Relaxed structures: Fm-3m RbBr(100) on Ama2 Sr2SnS4(010)

6 cells of RbBr(100) on 2 of Sr2SnS4(010), with [011] along [100]; the film is strained by +3.1% and +0.0% in the plane and −0.1% along its normal. The learned potential PET-MAD placed the film on the substrate, for up to three pairs of terminations. DFT then relaxed up to 6 Å on each side of the interface, with the rest of the substrate held and the rest of the film rigid, and the same atoms of each slab alone.

The interface (36 Br, 36 Rb, 64 S, 16 Sn and 32 Sr atoms), relaxed in r2SCAN+rVV10:
184
Lattice="0 9.9942 0 -14.5495 0 0 0 0 53.76" pbc="T T F"
Sr -14.341 0.11 7.146
Sr -7.066 0.11 7.146
S -13.382 7.399 7.192
S -6.107 7.399 7.192
S -8.675 2.491 7.263
S -1.4 2.491 7.263
Sr -10.853 7.238 8.672
Sr -3.578 7.238 8.672
Sn -10.448 2.502 8.839
Sn -3.173 2.502 8.839
S -12.098 0.713 8.861
S -4.823 0.713 8.861
S -11.845 4.449 8.898
S -4.57 4.449 8.898
S -8.687 9.205 9.306
S -1.412 9.205 9.306
Sn -14.442 7.332 9.365
Sn -7.167 7.332 9.365
S -8.58 5.468 9.607
S -1.305 5.468 9.607
Sr -14.196 2.994 9.783
Sr -6.921 2.994 9.783
S -9.455 2.353 11.047
S -2.18 2.353 11.047
S -12.706 7.452 11.046
S -5.431 7.452 11.046
Sr -10.973 9.965 11.707
Sr -3.698 9.965 11.707
Sr -10.769 4.912 11.79
Sr -3.494 4.912 11.79
S -12.645 2.499 12.359
S -5.37 2.499 12.359
S -9.568 7.496 12.446
S -2.293 7.496 12.446
Sr -14.265 7.496 13.691
Sr -6.99 7.496 13.691
Sn -14.353 2.499 14.031
Sn -7.079 2.499 14.031
S -8.476 0.548 14.061
S -1.201 0.548 14.061
S -8.476 4.449 14.061
S -1.201 4.449 14.061
S -12.113 5.546 14.554
S -4.838 5.546 14.554
Sn -10.716 7.496 14.584
Sn -3.441 7.496 14.584
S -12.113 9.446 14.554
S -4.838 9.446 14.554
Sr -10.628 2.499 14.924
Sr -3.353 2.499 14.924
S -13.205 2.499 16.169
S -5.931 2.499 16.169
S -9.008 7.496 16.256
S -1.733 7.496 16.256
Sr -7.279 0 16.889
Sr -0.005 0 16.889
Sr -7.279 4.997 16.889
Sr -0.005 4.997 16.889
S -9.008 2.499 17.522
S -1.733 2.499 17.522
S -13.205 7.496 17.61
S -5.931 7.496 17.61
Sr -10.628 7.496 18.855
Sr -3.353 7.496 18.855
S -12.113 0.548 19.224
S -4.838 0.548 19.224
Sn -10.716 2.499 19.194
Sn -3.441 2.499 19.194
S -12.113 4.449 19.224
S -4.838 4.449 19.224
S -8.476 5.546 19.717
S -1.201 5.546 19.717
Sn -14.353 7.496 19.747
Sn -7.079 7.496 19.747
S -8.476 9.446 19.717
S -1.201 9.446 19.717
Sr -14.265 2.499 20.087
Sr -6.99 2.499 20.087
S -9.568 2.499 21.332
S -2.293 2.499 21.332
S -12.645 7.496 21.419
S -5.37 7.496 21.419
Sr -10.779 9.909 22.002
Sr -3.497 9.92 21.987
Sr -10.991 4.961 22.072
Sr -3.68 4.965 22.077
S -12.723 2.445 22.716
S -9.458 7.345 22.717
S -2.17 7.365 22.708
S -5.442 2.451 22.755
Sr -14.182 7.906 24.017
Sr -6.925 8.015 23.977
S -1.32 0.45 24.127
S -8.61 0.476 24.246
Sn -14.487 2.337 24.369
Sn -7.193 2.341 24.421
S -8.717 4.195 24.521
S -1.411 4.226 24.491
S -12.132 5.658 24.896
S -4.781 5.72 24.914
Sn -10.492 7.445 24.912
Sn -3.148 7.518 24.909
S -11.866 9.417 24.905
S -4.569 9.448 24.952
Sr -10.908 2.257 25.106
Sr -3.549 2.253 25.12
S -8.666 7.508 26.439
S -13.426 2.295 26.531
S -1.381 7.499 26.509
S -6.104 2.403 26.599
Sr -7.008 5.154 26.647
Sr -14.355 5.019 26.87
Rb -3.911 7.573 29.108
Br -12.117 5.3 29.162
Rb -13.942 8.206 29.23
Rb -8.625 2.124 29.288
Br -1.805 4.717 29.269
Br -11.323 0.26 29.567
Br -1.944 0.257 29.635
Rb -4.441 2.378 29.553
Br -6.721 5.109 29.613
Rb -9.3 7.573 29.593
Rb -13.902 2.366 29.73
Br -6.534 9.626 29.689
Br -9.019 2.583 32.776
Rb -11.529 5.057 32.772
Rb -1.747 5.054 32.81
Br -4.15 7.491 32.841
Br -13.906 7.608 32.773
Rb -11.443 0.076 32.939
Br -4.238 2.583 32.94
Rb -1.83 0.049 32.955
Br -13.901 2.554 33.027
Rb -6.615 5.089 32.975
Br -9.103 7.51 32.975
Rb -6.596 9.969 32.957
Br -11.465 0.048 36.342
Br -6.615 0.048 36.342
Br -1.765 0.048 36.342
Rb -13.89 2.546 36.342
Rb -9.04 2.546 36.342
Rb -4.19 2.546 36.342
Br -11.465 5.045 36.342
Br -6.615 5.045 36.342
Br -1.765 5.045 36.342
Rb -13.89 7.544 36.342
Rb -9.04 7.544 36.342
Rb -4.19 7.544 36.342
Rb -11.465 0.048 39.769
Rb -6.615 0.048 39.769
Rb -1.765 0.048 39.769
Br -13.89 2.546 39.769
Br -9.04 2.546 39.769
Br -4.19 2.546 39.769
Rb -11.465 5.045 39.769
Rb -6.615 5.045 39.769
Rb -1.765 5.045 39.769
Br -13.89 7.544 39.769
Br -9.04 7.544 39.769
Br -4.19 7.544 39.769
Br -11.471 0.047 43.197
Br -6.621 0.047 43.197
Br -1.771 0.047 43.197
Rb -13.878 2.555 43.205
Rb -9.028 2.555 43.205
Rb -4.179 2.555 43.205
Br -11.471 5.045 43.197
Br -6.621 5.045 43.197
Br -1.771 5.045 43.197
Rb -13.878 7.553 43.205
Rb -9.028 7.553 43.205
Rb -4.179 7.553 43.205
Rb -11.465 0.048 46.614
Rb -6.615 0.048 46.614
Rb -1.765 0.048 46.614
Br -13.892 2.546 46.614
Br -9.042 2.546 46.614
Br -4.192 2.546 46.614
Rb -11.465 5.045 46.614
Rb -6.615 5.045 46.614
Rb -1.765 5.045 46.614
Br -13.892 7.543 46.614
Br -9.042 7.543 46.614
Br -4.192 7.543 46.614

The strained slab of Fm-3m RbBr(100) alone (36 Br and 36 Rb atoms), relaxed in r2SCAN+rVV10:
72
Lattice="0 9.9942 0 -14.5495 0 0 0 0 30.24" pbc="T T F"
Br -11.489 0.052 6.571
Br -6.634 0.051 6.563
Br -1.78 0.058 6.569
Rb -13.907 2.543 6.561
Rb -9.041 2.547 6.571
Rb -4.22 2.554 6.565
Br -11.488 5.042 6.564
Br -6.632 5.053 6.562
Br -1.777 5.061 6.559
Rb -9.062 7.54 6.565
Rb -4.2 7.548 6.565
Rb -13.901 7.553 6.572
Rb -11.463 0.054 9.968
Rb -6.614 0.054 9.966
Rb -1.769 0.051 9.968
Br -13.895 2.552 9.975
Br -9.04 2.557 9.98
Br -4.195 2.557 9.974
Rb -11.467 5.049 9.97
Rb -6.616 5.052 9.97
Rb -1.76 5.051 9.966
Br -9.04 7.55 9.975
Br -4.198 7.548 9.979
Br -13.892 7.551 9.983
Br -11.465 0.048 13.409
Br -6.615 0.048 13.409
Br -1.765 0.048 13.409
Rb -13.89 2.546 13.409
Rb -9.04 2.546 13.409
Rb -4.19 2.546 13.409
Br -11.465 5.045 13.409
Br -6.615 5.045 13.409
Br -1.765 5.045 13.409
Rb -13.89 7.544 13.409
Rb -9.04 7.544 13.409
Rb -4.19 7.544 13.409
Rb -11.465 0.048 16.836
Rb -6.615 0.048 16.836
Rb -1.765 0.048 16.836
Br -13.89 2.546 16.836
Br -9.04 2.546 16.836
Br -4.19 2.546 16.836
Rb -11.465 5.045 16.836
Rb -6.615 5.045 16.836
Rb -1.765 5.045 16.836
Br -13.89 7.544 16.836
Br -9.04 7.544 16.836
Br -4.19 7.544 16.836
Br -11.471 0.047 20.264
Br -6.621 0.047 20.264
Br -1.771 0.047 20.264
Rb -13.878 2.555 20.272
Rb -9.028 2.555 20.272
Rb -4.179 2.555 20.272
Br -11.471 5.045 20.264
Br -6.621 5.045 20.264
Br -1.771 5.045 20.264
Rb -13.878 7.553 20.272
Rb -9.028 7.553 20.272
Rb -4.179 7.553 20.272
Rb -11.465 0.048 23.681
Rb -6.615 0.048 23.681
Rb -1.765 0.048 23.681
Br -13.892 2.546 23.681
Br -9.042 2.546 23.681
Br -4.192 2.546 23.681
Rb -11.465 5.045 23.681
Rb -6.615 5.045 23.681
Rb -1.765 5.045 23.681
Br -13.892 7.543 23.681
Br -9.042 7.543 23.681
Br -4.192 7.543 23.681
